Relaxed structures: P4/mmm BaNb7O9(001) on Fm-3m SrO(100)

4 cells of BaNb7O9(001) on 5 of SrO(100), with [010] along [01-3]; the film is strained by −2.9% and −2.9% in the plane and +1.8% along its normal. The learned potential PET-MAD placed the film on the substrate, for up to three pairs of terminations. DFT then relaxed up to 6 Å on each side of the interface, with the rest of the substrate held and the rest of the film rigid, and the same atoms of each slab alone.

The interface (4 Ba, 28 Nb, 71 O and 35 Sr atoms), relaxed in r2SCAN+rVV10:
138
Lattice="3.6408 7.2816 0 -7.2816 3.6408 0 0 0 43.2" pbc="T T F"
Sr 0 0 7.403
Sr -3.641 3.641 7.403
Sr 0 3.641 7.403
Sr -3.641 7.282 7.403
Sr 0 7.282 7.403
O -1.821 1.816 7.474
O -5.462 5.457 7.474
O -1.822 5.457 7.474
O 1.819 5.457 7.474
O -1.822 9.098 7.474
O -0.001 0.001 9.954
Sr -1.82 1.822 9.953
O -3.642 3.642 9.954
O -0.001 3.642 9.954
Sr -5.461 5.463 9.953
Sr -1.82 5.463 9.953
Sr 1.821 5.463 9.953
O -3.642 7.283 9.954
O -0.001 7.283 9.954
Sr -1.82 9.104 9.953
Sr 0 0 12.535
O -1.82 1.82 12.535
Sr -3.641 3.641 12.535
Sr 0 3.641 12.535
O -5.461 5.461 12.535
O -1.82 5.461 12.535
O 1.82 5.461 12.535
Sr -3.641 7.282 12.535
Sr 0 7.282 12.535
O -1.82 9.102 12.535
O 0 0 15.109
Sr -1.82 1.82 15.109
O -3.641 3.641 15.109
O 0 3.641 15.109
Sr -5.461 5.461 15.109
Sr -1.82 5.461 15.109
Sr 1.82 5.461 15.109
O -3.641 7.282 15.109
O 0 7.282 15.109
Sr -1.82 9.102 15.109
Sr 0 0 17.683
O -1.82 1.82 17.683
Sr -3.641 3.641 17.683
Sr 0 3.641 17.683
O -5.461 5.461 17.683
O -1.82 5.461 17.683
O 1.82 5.461 17.683
Sr -3.641 7.282 17.683
Sr 0 7.282 17.683
O -1.82 9.102 17.683
Sr -5.461 5.461 20.148
O -3.572 3.644 20.239
O -0.069 3.636 20.24
O -3.643 7.348 20.239
O 0 7.282 20.225
O -3.638 10.856 20.239
Sr -1.833 1.748 20.282
Sr -1.807 5.534 20.284
Sr 1.746 5.474 20.284
Sr -1.747 9.089 20.283
O -5.461 5.461 22.499
Sr -0.078 3.409 22.743
Sr -7.053 3.552 22.742
Sr -3.559 3.87 22.743
Sr -3.87 7.367 22.742
O 1.513 5.214 22.95
O -1.564 1.511 22.97
O -2.075 5.771 22.967
O -1.511 9.352 22.955
Sr 0 7.281 23.331
O 0.028 2.876 25.21
O -6.517 3.669 25.209
O -3.669 4.406 25.21
O -4.407 7.253 25.209
Nb -1.027 1.153 25.274
O -2.903 1.811 25.282
Nb -4.794 2.615 25.275
Nb 1.153 4.666 25.276
O -0.739 5.469 25.281
Nb -2.615 6.129 25.275
O 1.815 6.542 25.28
O -1.816 8.021 25.28
Nb -2.741 1.826 27.331
Nb 0.011 2.754 27.284
Nb -6.396 3.652 27.283
Nb -3.652 4.527 27.284
Nb -0.9 5.456 27.33
Nb 1.826 6.382 27.331
Nb -4.527 7.27 27.284
Nb -1.827 8.181 27.331
O -1.821 3.641 27.449
O -5.462 5.461 27.412
O -3.641 9.102 27.45
O 0 7.281 27.472
Nb -0.911 0.927 29.478
O -2.738 1.827 29.497
Nb -4.569 2.731 29.476
O 0.004 2.74 29.475
O -6.382 3.646 29.475
O -3.646 4.541 29.475
Nb 0.926 4.55 29.477
O -0.904 5.455 29.497
Nb -2.732 6.355 29.478
O 1.826 6.378 29.497
O -4.542 7.277 29.475
O -1.827 8.185 29.497
O -1.824 3.64 31.545
O -5.465 5.46 31.545
O -0.004 7.281 31.545
O -3.645 9.101 31.545
Nb -2.73 1.817 31.634
Nb -0.002 2.733 31.634
Nb -6.371 3.638 31.634
Nb -3.643 4.553 31.634
Nb -0.909 5.458 31.634
Nb 1.818 6.374 31.634
Nb -4.55 7.279 31.634
Nb -1.823 8.194 31.634
Nb -0.914 0.912 33.668
Nb -4.555 2.733 33.668
Nb 0.907 4.553 33.668
Nb -2.734 6.374 33.668
O -2.733 1.823 33.761
O -0.005 2.733 33.761
O -6.373 3.643 33.761
O -3.646 4.553 33.761
O -0.912 5.464 33.761
O 1.815 6.373 33.761
O -4.553 7.284 33.761
O -1.826 8.194 33.761
Ba -1.822 3.646 35.694
Ba -5.463 5.467 35.694
Ba -0.002 7.287 35.694
Ba -3.642 9.107 35.694
O -0.917 0.907 35.76
O -4.558 2.728 35.76
O 0.903 4.548 35.76
O -2.738 6.369 35.76

The strained slab of P4/mmm BaNb7O9(001) alone (4 Ba, 28 Nb and 36 O atoms), relaxed in r2SCAN+rVV10:
68
Lattice="3.6408 7.2816 0 -7.2816 3.6408 0 0 0 24" pbc="T T F"
O -2.725 1.818 6.747
O 0.005 2.728 6.747
O -6.366 3.638 6.747
O -3.636 4.548 6.747
O -0.905 5.458 6.747
O 1.825 6.369 6.747
O -4.546 7.279 6.747
O -1.816 8.189 6.747
Nb -0.905 0.908 6.848
Nb -4.546 2.728 6.848
Nb 0.916 4.548 6.848
Nb -2.725 6.369 6.848
Nb -2.725 1.818 8.795
Nb 0.005 2.728 8.795
Nb -6.366 3.638 8.795
Nb -3.635 4.548 8.795
Nb -0.905 5.459 8.795
Nb 1.826 6.369 8.795
Nb -4.546 7.279 8.795
Nb -1.815 8.189 8.795
O -1.815 3.638 8.965
O -5.456 5.459 8.965
O 0.005 7.279 8.965
O -3.635 9.099 8.965
Nb -0.905 0.908 11.004
O -2.726 1.818 10.995
Nb -4.546 2.728 11.004
O 0.005 2.728 10.995
O -6.366 3.638 10.995
O -3.635 4.548 10.995
Nb 0.915 4.548 11.004
O -0.905 5.459 10.995
Nb -2.726 6.369 11.004
O 1.826 6.369 10.995
O -4.546 7.279 10.995
O -1.815 8.189 10.995
Nb -2.724 1.815 13.148
Nb 0.003 2.731 13.148
Nb -6.365 3.635 13.148
O -1.819 3.638 13.059
Nb -3.638 4.551 13.148
O -5.46 5.458 13.059
Nb -0.904 5.456 13.148
Nb 1.824 6.372 13.148
Nb -4.545 7.276 13.148
O 0.002 7.279 13.059
Nb -1.817 8.192 13.148
O -3.639 9.099 13.059
Nb -0.908 0.91 15.182
Nb -4.549 2.73 15.182
Nb 0.912 4.551 15.182
Nb -2.729 6.371 15.182
O -2.727 1.821 15.275
O 0 2.73 15.275
O -6.368 3.641 15.275
O -3.641 4.551 15.275
O -0.907 5.461 15.275
O 1.821 6.371 15.275
O -4.547 7.282 15.275
O -1.82 8.191 15.275
Ba -1.817 3.644 17.207
Ba -5.457 5.464 17.207
Ba 0.004 7.285 17.207
Ba -3.637 9.105 17.207
O -0.912 0.905 17.274
O -4.552 2.725 17.274
O 0.909 4.546 17.274
O -2.732 6.366 17.274

The interface (4 Ba, 28 Nb, 71 O and 35 Sr atoms), relaxed in r2SCAN+rVV10:
138
Lattice="3.6408 7.2816 0 -7.2816 3.6408 0 0 0 43.2" pbc="T T F"
Sr 0 0 7.179
Sr -3.641 3.641 7.179
Sr 0 3.641 7.179
Sr -3.641 7.282 7.179
Sr 0 7.282 7.179
O -1.821 1.816 7.25
O -5.462 5.457 7.25
O -1.822 5.457 7.25
O 1.819 5.457 7.25
O -1.822 9.098 7.25
O -0.001 0.001 9.731
Sr -1.82 1.822 9.729
O -3.642 3.642 9.731
O -0.001 3.642 9.731
Sr -5.461 5.463 9.729
Sr -1.82 5.463 9.729
Sr 1.821 5.463 9.729
O -3.642 7.283 9.731
O -0.001 7.283 9.731
Sr -1.82 9.104 9.729
Sr 0 0 12.311
O -1.82 1.82 12.311
Sr -3.641 3.641 12.311
Sr 0 3.641 12.311
O -5.461 5.461 12.311
O -1.82 5.461 12.311
O 1.82 5.461 12.311
Sr -3.641 7.282 12.311
Sr 0 7.282 12.311
O -1.82 9.102 12.311
O 0 0 14.885
Sr -1.82 1.82 14.885
O -3.641 3.641 14.885
O 0 3.641 14.885
Sr -5.461 5.461 14.885
Sr -1.82 5.461 14.885
Sr 1.82 5.461 14.885
O -3.641 7.282 14.885
O 0 7.282 14.885
Sr -1.82 9.102 14.885
Sr 0 0 17.46
O -1.82 1.82 17.46
Sr -3.641 3.641 17.46
Sr 0 3.641 17.46
O -5.461 5.461 17.46
O -1.82 5.461 17.46
O 1.82 5.461 17.46
Sr -3.641 7.282 17.46
Sr 0 7.282 17.46
O -1.82 9.102 17.46
Sr -1.81 1.857 19.986
O -3.696 3.642 20.048
Sr 1.869 5.432 20.039
Sr -1.855 5.452 20.047
O 0.018 7.248 20.03
O -3.642 7.26 20.024
Sr -1.845 9.061 20.034
O -7.26 3.653 20.065
O 0.016 3.685 20.065
Sr -5.46 5.502 20.054
O -1.855 1.87 22.376
Sr 0.106 7.252 22.444
Sr -0.006 0.098 22.535
Sr -3.76 3.543 22.539
O -1.74 8.937 22.535
Sr -0.041 3.754 22.63
O -1.894 5.364 22.573
O -5.549 5.517 22.65
O 1.946 5.531 22.604
Sr -3.584 7.207 22.784
O -5.177 3.299 25.436
O 0.159 4.936 25.415
O -3.478 6.951 25.378
O -1.619 1.317 25.475
Ba -2.432 4.267 25.538
Ba -6.113 5.841 25.502
Ba 2.672 5.908 25.485
Ba -0.863 7.998 25.534
O 0.18 0.512 27.489
Nb -1.647 1.4 27.537
O -3.462 2.335 27.487
O -0.759 3.233 27.49
O 1.982 4.154 27.487
O -4.361 5.083 27.486
O -1.651 5.994 27.47
O 1.057 6.873 27.482
O -2.561 8.732 27.477
Nb -5.274 3.268 27.561
Nb 0.155 5.044 27.558
Nb -3.472 6.915 27.563
Nb 0.167 0.518 29.604
Nb -3.472 2.339 29.603
Nb -0.74 3.248 29.603
Nb 1.991 4.157 29.596
Nb -4.377 5.075 29.597
Nb -1.656 5.982 29.59
Nb 1.078 6.888 29.599
Nb -2.563 8.708 29.595
O 1.08 2.337 29.666
O -2.56 4.16 29.664
O 2.899 5.978 29.665
O -0.742 7.8 29.663
Nb -1.651 1.429 31.716
Nb -5.292 3.249 31.716
Nb 0.17 5.069 31.716
Nb -3.471 6.89 31.716
O 0.168 0.518 31.751
O -3.473 2.338 31.751
O -0.742 3.25 31.751
O 1.989 4.159 31.751
O -4.383 5.071 31.751
O -1.652 5.979 31.751
O 1.078 6.891 31.751
O -2.562 8.711 31.751
O 1.081 2.339 33.759
O -2.56 4.159 33.759
O 2.901 5.98 33.759
O -0.739 7.8 33.759
Nb 0.174 0.517 33.962
Nb -3.467 2.337 33.962
Nb -0.743 3.247 33.962
Nb 1.994 4.158 33.962
Nb -4.383 5.068 33.962
Nb -1.646 5.978 33.962
Nb 1.078 6.888 33.962
Nb -2.563 8.708 33.962
Nb -1.649 1.435 35.89
Nb -5.29 3.255 35.89
Nb 0.171 5.075 35.89
Nb -3.47 6.896 35.89
O 0.17 0.522 36.02
O -3.47 2.342 36.02
O -0.74 3.252 36.021
O 1.991 4.162 36.02
O -4.381 5.072 36.021
O -1.65 5.983 36.02
O 1.08 6.893 36.021
O -2.561 8.713 36.021

The strained slab of P4/mmm BaNb7O9(001) alone (4 Ba, 28 Nb and 36 O atoms), relaxed in r2SCAN+rVV10:
68
Lattice="3.6408 7.2816 0 -7.2816 3.6408 0 0 0 24" pbc="T T F"
O -1.653 1.423 6.701
O -5.295 3.242 6.7
O 0.166 5.062 6.701
O -3.474 6.884 6.7
Ba 1.076 2.34 6.786
Ba -2.564 4.159 6.785
Ba 2.898 5.98 6.785
Ba -0.744 7.8 6.785
O 0.166 0.516 8.735
O -3.475 2.336 8.735
O -0.744 3.246 8.735
O 1.987 4.156 8.735
O -4.385 5.066 8.734
O -1.654 5.977 8.735
O 1.077 6.887 8.735
O -2.564 8.707 8.735
Nb -1.654 1.426 8.809
Nb -5.295 3.246 8.808
Nb 0.166 5.066 8.809
Nb -3.475 6.887 8.808
Nb 0.164 0.517 10.856
Nb -3.479 2.339 10.856
O 1.076 2.337 10.913
Nb -0.744 3.248 10.856
O -2.564 4.157 10.911
Nb 1.985 4.158 10.856
Nb -4.385 5.068 10.856
Nb -1.657 5.979 10.856
O 2.896 5.978 10.91
Nb 1.076 6.888 10.855
O -0.744 7.798 10.911
Nb -2.564 8.709 10.856
O 0.166 0.515 13.007
Nb -1.653 1.427 12.971
O -3.475 2.336 13.007
Nb -5.294 3.247 12.971
O -0.745 3.248 13.007
O 1.986 4.156 13.007
O -4.385 5.068 13.007
Nb 0.167 5.067 12.971
O -1.655 5.977 13.007
Nb -3.474 6.888 12.971
O 1.076 6.889 13.007
O -2.565 8.709 13.007
O 1.079 2.337 15.015
O -2.562 4.157 15.015
O 2.899 5.978 15.015
O -0.742 7.798 15.015
Nb 0.172 0.515 15.217
Nb -3.469 2.335 15.217
Nb -0.745 3.245 15.218
Nb 1.992 4.155 15.217
Nb -4.386 5.065 15.218
Nb -1.649 5.976 15.217
Nb 1.075 6.886 15.218
Nb -2.565 8.706 15.218
Nb -1.652 1.432 17.146
Nb -5.293 3.253 17.146
Nb 0.169 5.073 17.146
Nb -3.472 6.894 17.146
O 0.168 0.519 17.276
O -3.473 2.34 17.276
O -0.743 3.25 17.277
O 1.988 4.16 17.276
O -4.384 5.07 17.277
O -1.653 5.981 17.276
O 1.078 6.89 17.277
O -2.563 8.711 17.277
